Relaxed structures: amorphous Hf91Al9 oxynitride with 23% N

A learned potential made each cell by melting and quenching, and DFT then relaxed it at 0 K.

A cell of the glass, with its volume free (Al3Hf34N15O50), relaxed in r2SCAN+rVV10:
102
Lattice="10.8902 0 0 0 10.8902 0 0 0 10.8902" pbc="T T T"
Hf 4.775 4.231 0.123
N 6.883 4.584 0.191
N 0.986 3.137 0.349
O 6.005 9.654 0.256
Hf 5.133 0.655 0.426
O 9.864 0.59 0.521
O 9.757 8.814 0.47
Hf 7.994 9.912 0.539
O 7.265 0.996 0.63
Hf 0.471 9.969 0.742
O 9.363 6.088 0.92
Hf 2.617 7.204 1.109
O 3.238 0.934 1.247
Hf 7.519 3.054 1.49
Hf 10.889 4.794 1.515
Hf 7.42 6.339 1.503
O 9.55 3.124 1.593
O 3.645 4.102 1.797
Hf 2.222 2.678 1.944
O 3.67 8.709 1.961
Al 9.639 1.292 2.231
N 1.086 6.607 2.208
N 7.559 8.395 2.194
N 5.676 2.644 2.283
O 1.45 10.11 2.407
O 5.347 10.685 2.448
O 5.481 6.386 2.489
O 7.441 4.711 2.835
Hf 5.484 8.443 2.786
O 9.606 10.389 2.809
O 0.311 1.491 3.018
Hf 3.354 10.666 3.004
O 1.025 3.956 3.062
O 8.187 1.784 3.154
Hf 5.399 4.409 3.426
O 2.747 1.645 3.66
Hf 6.346 1.182 3.751
Al 0.372 6.846 3.834
O 9.923 5.668 3.886
Hf 8.476 8.995 3.968
Hf 0.424 10.394 4.188
O 10.568 8.465 4.258
O 7.204 10.378 4.334
Hf 10.79 2.998 4.484
O 3.686 4.309 4.521
N 4.779 8.482 4.657
O 2.343 9.924 4.651
O 4.623 0.429 4.805
O 5.742 2.787 4.995
O 7.605 7.457 5.022
O 10.345 1.076 5.304
O 6.373 5.312 5.298
O 1.44 6.51 5.253
Hf 3.681 2.209 5.375
Hf 8.607 5.56 5.406
N 9.291 3.641 5.719
N 1.479 3.066 5.804
Hf 2.552 4.942 6.03
Hf 5.798 7.409 6.013
Hf 3.843 9.863 6.072
O 8.656 9.566 6.415
O 0.42 10.109 6.402
O 9.781 6.881 6.545
Al 9.702 -0.001 6.666
O 4.241 6.219 6.72
N 3.081 0.811 6.932
Hf 1.088 1.345 6.945
Hf 5.931 3.983 6.851
Hf 0.853 7.599 6.936
N 3.964 3.431 7.097
O 5.383 9.174 7.184
O 2.497 8.795 7.337
O 7.82 4.921 7.496
O 6.949 2.449 7.563
Hf 8.851 3.024 7.574
N 1.734 5.871 7.917
Hf 8.762 8.199 7.88
N 9.934 1.213 7.998
O 6.857 7.383 7.957
Hf 3.612 2.06 8.634
O 10.739 8.357 8.564
N 1.565 2.255 8.695
Hf 3.703 6.072 8.736
O 5.469 5.009 8.777
O 10.062 3.638 9.15
O 9.108 6.6 9.214
Hf 5.828 8.926 9.245
Hf 2.614 9.57 9.24
Hf 1.193 4.246 9.318
O 4.039 7.991 9.302
Hf 7.297 5.716 9.369
O 7.927 9.463 9.388
N 4.26 10.738 9.514
O 3.212 4.11 9.557
Hf 10.791 1.72 9.898
O 1.139 0.015 9.977
O 4.939 2.373 10.227
Hf 10.56 7.253 10.413
O 6.705 7.226 10.588
O 0.896 5.695 10.703
N 1.578 8.431 10.731
O 3.871 6.071 10.863

A cell of the glass, with its volume free (Al3Hf34N15O50), relaxed in r2SCAN+rVV10:
102
Lattice="10.8198 0 0 0 10.8198 0 0 0 10.8198" pbc="T T T"
O 8.166 0.887 0.034
N 6.1 2.278 0.035
N 8.095 5.482 0.041
Hf 0.94 3.968 0.157
O 2.972 6.748 0.346
O 2.893 4.136 0.365
O 4.249 0.602 0.538
O 1.947 1.71 0.611
Hf 7.944 2.941 0.567
O 2.316 9.259 0.68
Hf 9.155 7.046 0.777
Hf 4.22 2.59 0.895
O 5.06 4.589 0.868
O 10.136 2.946 1.005
Hf 4.245 8.138 0.991
O 9.908 10.603 1.443
Hf 6.534 5.797 1.564
O 0.526 7.923 1.684
Hf 0.437 1.203 1.868
O 6.565 10.437 1.854
N 1.053 4.952 1.965
Hf 3.128 5.334 2.124
O 7.687 7.644 2.072
Al 8.306 0.019 2.268
O 7.389 4.05 2.289
N 4.887 6.701 2.435
O 8.203 1.752 2.531
O 9.622 6.077 2.452
Al 1.832 9.208 2.457
O 4.479 1.841 2.775
Hf 10.182 4.189 2.812
N 3.712 9.125 2.844
O 1.601 0.099 3.008
Hf 5.045 10.707 3.268
O 0.175 2.342 3.485
Hf 0.398 6.936 3.529
N 3.453 4.117 3.677
O 2.48 6.661 3.661
O 8.664 10.048 3.837
O 1.115 8.814 4.095
Hf 7.44 2.615 4.198
Hf 4.528 7.597 4.159
Hf 7.752 8.233 4.278
O 5.892 9.162 4.337
O 8.912 4.006 4.47
O 6.044 1.172 4.628
N 0.39 5.03 4.562
O 9.486 7.185 4.749
Hf 4.168 2.526 4.751
O 6.522 6.684 4.815
Al 1.828 10.356 4.849
O 3.542 0.45 4.963
O 5.857 3.762 5.037
Hf 2.398 5.114 5.181
O 8.78 1.687 5.498
Hf 0.216 2.581 5.499
Hf 9.507 5.428 5.799
N 0.512 0.495 5.859
N 4.04 6.407 5.882
Hf 9.3 10.645 5.859
N 2.224 3.112 5.956
Hf 5.865 5.362 6.233
O 8.102 8.967 6.19
O 2.567 9.483 6.339
O 7.772 4.863 6.658
O 1.482 6.363 6.768
O 4.612 2.215 6.935
O 10.39 3.891 6.91
O 10.794 8.623 6.885
Hf 4.278 0.07 6.991
Hf 3.01 7.669 7.236
O 4.885 9.008 7.359
Hf 0.856 10.222 7.748
O 9.671 6.191 7.81
Hf 9.12 8.259 7.887
Hf 2.755 2.735 7.968
N 9.517 10.501 7.997
O 7.304 7.142 8.141
Hf 0.709 5.097 8.169
N 2.746 0.601 8.25
O 2.812 4.825 8.347
N 5.82 4.761 8.398
O 5.759 0.584 8.573
Hf 5.993 2.627 8.741
O 4.159 7.027 8.735
Hf 7.873 5.199 8.754
O 1.951 8.672 8.865
O 1.017 3.176 8.999
Hf 5.846 8.221 8.984
O 7.961 3.206 9.233
O 4.124 2.939 9.499
O 7.388 9.431 9.742
Hf 4.235 5.261 9.753
O 0.621 10.779 9.869
N 9.891 8.291 10.014
Hf 9.441 10.362 10.035
N 0.476 5.788 10.069
O 4.706 9.408 10.249
Hf 2.66 0.007 10.255
Hf 1.113 7.727 10.472
Hf 6.19 0.149 10.61
O 5.691 6.969 10.721

A cell of the glass, with its volume free (Al4Hf32N14O49), relaxed in r2SCAN+rVV10:
99
Lattice="10.7218 0 0 0 10.7218 0 0 0 10.7218" pbc="T T T"
O 0.013 7.44 0.02
O 5.417 1.496 0.089
N 2.111 5.128 0.107
Hf 8.919 6.621 0.078
Hf 9.558 0.806 0.24
O 2.963 2.341 0.22
Hf 6.498 3.271 0.332
N 0.355 2.169 0.579
N 4.879 4.588 0.57
O 4.607 7.297 0.676
O 8.236 2.365 0.9
O 2.231 8.009 0.941
O 7.499 5.023 0.987
N 0.398 10.097 1.225
N 7.482 7.584 1.308
Hf 1.785 0.84 1.387
O 9.965 5.575 1.508
N 5.648 9.624 1.475
Hf 3.032 4.137 1.741
Hf 5.759 6.054 1.715
Hf 0.982 6.713 1.879
Hf 3.75 8.645 2.128
O 8.828 0.31 2.204
Hf 5.155 0.745 2.18
O 6.403 2.441 2.626
Al 8.209 1.978 2.687
N 3.339 10.618 2.705
N 3.715 2.506 2.79
Hf 8.58 5.347 2.904
O 10.313 7.928 2.898
O 4.155 5.272 3.016
Hf 6.97 8.81 2.964
N 1.556 4.921 3.134
Hf 10.398 10.064 3.087
O 0.881 0.98 3.335
O 2.386 7.552 3.307
O 6.572 5.1 3.352
O 8.944 3.485 3.506
N 5.238 7.805 3.62
O 6.221 10.632 3.772
Hf 5.13 3.531 3.958
O 7.838 7.063 4.061
Hf 2.649 1.536 4.251
O 8.308 1.389 4.438
O 8.488 9.438 4.472
O 9.754 5.72 4.589
Hf 3.021 6.26 4.678
Hf 0.506 4.359 4.819
Hf 9.638 7.71 4.917
O 0.438 9.061 5.02
Al 8.287 2.904 5.294
O 6.748 3.766 5.285
Hf 6.465 5.989 5.279
Al 4.956 8.574 5.284
Hf 7.28 0.096 5.534
N 4.38 2.326 5.536
O 1.406 2.63 5.522
O 4.648 5.105 5.489
O 2.752 0.13 5.597
O 1.562 5.621 5.84
N 3.367 8.021 6.048
O 5.326 10.159 6.137
N 9.657 3.384 6.35
N 6.096 7.642 6.487
Hf 1.806 9.304 6.472
Al 4.15 0.726 6.578
O 7.226 1.88 6.759
O 10.697 0.187 6.926
O 9.084 7.74 6.858
Hf 5.433 3.527 7.108
O 7.107 5.148 7.128
Hf 0.432 2.09 7.199
O 7.81 10.206 7.439
O 3.262 10.292 7.879
O 4.962 1.629 7.988
Hf 7.478 6.982 7.954
Hf 4.54 8.541 7.975
Hf 9.643 9.485 8.014
O 0.781 8.555 8.053
Hf 8.726 3.704 8.193
O 4.331 4.663 8.353
O 2.079 2.013 8.504
O 10.698 3.643 8.633
Hf 6.982 0.941 8.712
O 8.939 1.748 8.925
O 6.779 3.168 9.031
O 8.601 5.538 9.131
O 3.14 7.69 9.088
O 5.454 10.048 9.14
O 5.879 7.39 9.17
O 8.399 8.179 9.401
Hf 3.712 1.016 9.527
O 10.471 10.265 9.59
Hf 3.812 5.881 9.896
Hf 1.35 3.32 10.026
Hf 1.28 8.902 10.118
O 7.75 10.567 10.268
Hf 6.584 8.912 10.535
O 2.689 10.4 10.564

A cell of the glass, with its volume free (Al3Hf33N15O48), relaxed in r2SCAN+rVV10:
99
Lattice="10.728 0 0 0 10.728 0 0 0 10.728" pbc="T T T"
O 9.88 7.567 0.037
N 5.054 9.2 0.119
O 2.774 6.757 0.193
O 3.563 0.932 0.266
O 1.099 1.044 0.747
O 3.444 3.863 0.662
O 6.556 0.696 0.902
O 9.016 2.622 1.097
Hf 1.648 3.052 1.201
O 6.438 3.613 1.182
O 5.424 5.911 1.156
O 9.665 9.825 1.173
O 0.738 4.85 1.434
Hf 2.563 10.336 1.511
O 8.629 5.737 1.722
Hf 10.115 0.966 1.827
N 7.159 7.958 1.81
Hf 9.197 7.896 1.947
Hf 6.043 9.748 1.925
Hf 1.936 6.45 1.964
Hf 7.302 2.228 2.342
Hf 4.385 3.58 2.422
O 2.301 8.467 2.446
O 4.278 10.408 2.639
O 0.246 2.681 2.717
Hf 6.759 5.819 2.694
Hf 9.718 4.328 2.75
O 0.205 7.188 2.833
O 0.948 0.025 2.999
N 2.818 2.353 2.983
O 8.73 1.027 3.245
N 2.981 5.169 3.197
O 5.639 2.028 3.412
N 7.942 3.791 3.654
O 5.507 4.551 3.816
O 5.339 7.096 3.763
O 9.54 9.157 3.795
Hf 0.832 8.832 3.949
N 6.635 10.042 3.944
Al 1.941 1.09 4.053
Hf 1.605 3.904 4.377
O 7.932 6.655 4.404
N 10.588 4.927 4.477
Hf 4.775 0.355 4.625
Hf 4.135 5.779 4.879
Hf 6.568 8.158 4.912
N 2.762 10.479 4.945
Hf 8.414 10.61 4.901
O 1.02 2.042 5.167
Hf 6.425 3.159 5.282
Hf 8.983 5.423 5.72
O 3.267 7.348 5.714
N 4.766 2.037 5.896
N 2.586 4.657 5.933
N 0.915 8.286 5.87
O 7.67 1.5 5.951
O 5.056 9.519 5.958
O 5.191 4.654 6.273
O 7.716 9.264 6.341
O 9.993 0.094 6.351
Hf 3.057 9.236 6.541
O 7.634 4.215 6.561
O 5.878 7.251 6.614
Al 0.609 1.388 6.745
Hf 1.75 6.396 6.899
Al 0.102 9.385 7.042
O 8.214 6.565 7.219
Hf 3.816 3.215 7.256
O 10.563 5.617 7.29
O 10.1 2.504 7.481
O 1.881 2.364 7.625
O 1.427 10.59 7.613
Hf 6.321 5.622 7.788
Hf 6.292 8.991 7.806
Hf 8.46 1.295 7.949
O 2.358 7.929 8.072
O 10.228 8.402 8.348
O 4.303 9.726 8.376
O 6.762 0.149 8.507
Hf 0.563 3.94 8.461
N 2.294 5.088 8.554
O 4.022 1.635 8.726
O 5.065 4.128 8.699
Hf 9.181 6.637 8.965
O 7.672 2.646 9.112
N 4.923 6.877 9.099
O 9.74 0.314 9.212
O 7.539 8.26 9.217
Hf 2.189 1.04 9.371
O 9.814 4.706 9.673
N 7.387 5.704 9.654
Hf 3.432 8.321 9.723
Hf 5.279 0.427 9.91
Hf 3.822 5.222 9.861
O 1.277 2.813 9.967
Hf 10.532 9.428 10.068
N 1.854 9.647 10.343
Hf 8.027 3.97 10.457
Hf 6.322 7.279 10.631

A cell of the glass, with its volume free (Al3Hf34N15O50), relaxed in r2SCAN+rVV10:
102
Lattice="10.8541 0 0 0 10.8541 0 0 0 10.8541" pbc="T T T"
Hf 4.067 6.577 0.005
O 4.563 8.58 0.124
O 8.232 0.902 0.244
O 8.117 8.902 0.159
O 0.731 0.223 0.353
Hf 3.983 10.536 0.381
Hf 4 3.06 0.535
Al 0.918 3.861 0.571
Al 1.26 7.015 0.596
O 0.385 5.515 0.853
O 5.907 10.51 1.042
O 0.374 8.532 1.107
Hf 6.368 8.491 1.172
N 10.306 2.962 1.26
N 4.915 4.964 1.298
Hf 6.745 1.704 1.367
N 8.616 6.704 1.448
Hf 9.196 4.66 1.548
O 2.258 3.341 1.551
O 2.788 7.054 1.552
O 7.418 3.614 1.676
N 3.025 10.092 2.026
N 4.543 1.851 2.103
Hf 9.361 8.38 2.224
Hf 1.019 10.419 2.236
O 5.516 7.352 2.638
O 9.807 10.458 2.606
O 7.491 9.04 2.912
O 7.014 0.809 3.174
Hf 3.323 8.386 3.219
O 1.235 1.237 3.323
Hf 2.706 2.671 3.41
Hf 5.173 5.355 3.384
O 9.004 4.734 3.636
Hf 5.058 0.532 3.756
O 3.478 4.45 3.867
O 1.557 9.051 3.954
N 9.741 8.168 4.205
N 4.748 9.454 4.249
Hf 8.54 10.7 4.183
O 8.905 1.986 4.411
O 5.99 3.652 4.367
O 0.863 6.028 4.437
O 3.867 6.759 4.405
Hf 6.308 8.203 4.532
O 3.767 1.727 4.835
Hf 10.853 1.89 4.817
Hf 9.815 6.215 4.826
O 1.464 3.351 4.941
O 6.576 6.203 5.033
Hf 7.866 3.632 5.051
Hf 2.509 5.545 5.351
O 5.982 0.965 5.501
O 7.461 9.591 5.455
Hf 0.385 8.856 5.606
N 10.394 10.811 5.56
Hf 5.031 2.744 6.21
O 8.941 4.948 6.167
O 4.544 4.929 6.419
O 2.21 7.442 6.497
O 10.404 2.63 6.628
O 10.341 7.247 6.555
O 5.846 8.201 6.688
Hf 6.136 10.34 6.939
N 7.015 3.328 7.029
O 7.904 0.609 7.155
Hf 6.056 6.276 7.173
O 4.002 10.084 7.341
O 1.928 5.15 7.363
Hf 9.822 0.758 7.554
N 3.194 2.869 7.61
O 5.214 1.359 7.779
O 0.987 9.057 7.794
Hf 1.043 3.236 7.881
O 1.155 1.115 7.983
Hf 0.607 6.718 8.122
Hf 3.082 8.431 8.09
Hf 8.687 4.36 8.158
O 7.781 6.38 8.178
Hf 3.161 0.886 8.309
Hf 3.733 4.703 8.34
O 10.609 4.896 8.341
O 4.326 6.843 8.468
Hf 6.985 1.866 8.708
N 9.066 2.37 8.883
O 5.676 4.83 8.924
O 6.691 10.523 9.043
N 9.802 10.494 9.275
O 10.219 7.61 9.53
O 2.679 9.987 9.562
N 2 7.361 9.74
Hf 0.603 9.426 9.826
O 0.917 2.988 9.875
Al 8.151 10.329 10.023
O 3.509 1.429 10.213
O 3.097 4.737 10.233
Hf 8.417 6.919 10.155
N 8.492 4.875 10.279
N 5.967 2.612 10.458
Hf 10.166 1.673 10.595
O 6.304 6.82 10.692
Hf 6.525 4.597 10.833

A cell of the glass, with its volume free (Al4Hf32N14O49), relaxed in r2SCAN+rVV10:
99
Lattice="10.6907 0 0 0 10.6907 0 0 0 10.6907" pbc="T T T"
O 6.139 6.806 0.052
O 1.101 7.778 0.188
Hf 9.799 0.739 0.309
Hf 2.314 5.887 0.423
Hf 5.517 0.54 0.463
N 7.842 1.382 0.773
N 8.7 7.013 0.788
O 8.672 4.275 0.872
N 3.495 7.503 1.047
O 0.27 2.318 1.133
N 0.435 5.347 1.514
Hf 4.378 3.451 1.734
O 5.516 9.625 1.745
Hf 7.429 5.83 1.822
Al 10.196 3.746 1.942
Hf 1.974 8.718 2.029
O 10.416 10.613 2.077
N 3.088 5.043 2.16
N 5.411 1.664 2.273
N 2.446 10.64 2.487
N 5.77 4.7 2.745
O 0.055 8.1 2.747
Hf 7.418 1.716 2.758
Hf 4.266 6.622 2.797
O 6.302 7.271 2.79
Hf 1.052 1.449 2.906
O 9.113 2.735 2.957
Al 10.491 6.354 2.957
N 2.96 2.599 3.233
O 8.929 5.467 3.33
O 8.007 10.593 3.255
Hf 6.569 9.164 3.369
Hf 3.957 0.755 3.508
O 2.941 7.922 3.523
O 0.44 3.477 3.709
Hf 9.866 9.633 3.804
Hf 2.237 4.407 4.103
O 0.789 6.018 4.431
O 7.197 2.882 4.481
O 5.334 10.125 4.542
O 0.31 0.51 4.558
O 8.197 8.555 4.595
O 3.887 5.614 4.719
Hf 9.219 3.729 4.786
Hf 5.832 4.744 4.783
O 0.412 8.806 5.199
N 3.237 0.831 5.501
O 5.987 6.691 5.467
O 5.103 3.075 5.736
O 7.662 4.681 5.869
O 2.339 3.686 6.087
O 3.198 8.768 6.083
O 8.91 2.208 6.226
Hf 0.551 7.096 6.197
Hf 1.586 10.248 6.183
Al 3.546 2.447 6.286
O 9.286 6.771 6.411
Hf 7.504 7.867 6.426
Hf 4.623 10.233 6.531
Hf 6.924 2.545 6.568
O 10.259 4.282 6.605
Hf 4.186 7.056 6.597
O 5.656 8.602 6.935
O 6.369 0.668 7.043
O 2.195 6.266 6.975
O 0.674 0.845 7.342
O 4.468 5.177 7.45
Hf 8.544 5.236 7.614
O 0.959 8.688 7.595
O 8.275 9.252 7.639
Hf 10.383 2.481 7.78
O 3.142 10.58 7.918
O 3.816 2.552 8.077
Hf 2.484 4.56 8.111
N 7.193 6.659 8.243
N 6.83 3.824 8.258
Hf 7.579 0.068 8.703
O 1.418 2.851 8.843
O 4.322 7.338 8.76
O 9.734 7.17 9.023
N 9.043 1.588 9.074
Hf 5.63 5.583 9.098
O 9.395 4.23 9.163
Hf 2.535 1.055 9.357
Al 4.965 2.903 9.397
O 1.181 5.491 9.432
Hf 0.265 8.806 9.41
O 6.174 1.577 9.458
Hf 7.849 7.92 9.845
O 3.646 4.754 9.88
N 6.478 9.56 9.946
O 0.935 0.011 10.057
Hf 7.82 3.031 10.056
O 9.186 9.65 10.079
Hf 4.719 8.437 10.366
O 3.813 10.278 10.402
Hf 10.033 5.739 10.493
O 3.922 2.124 10.677
O 5.897 3.938 10.653
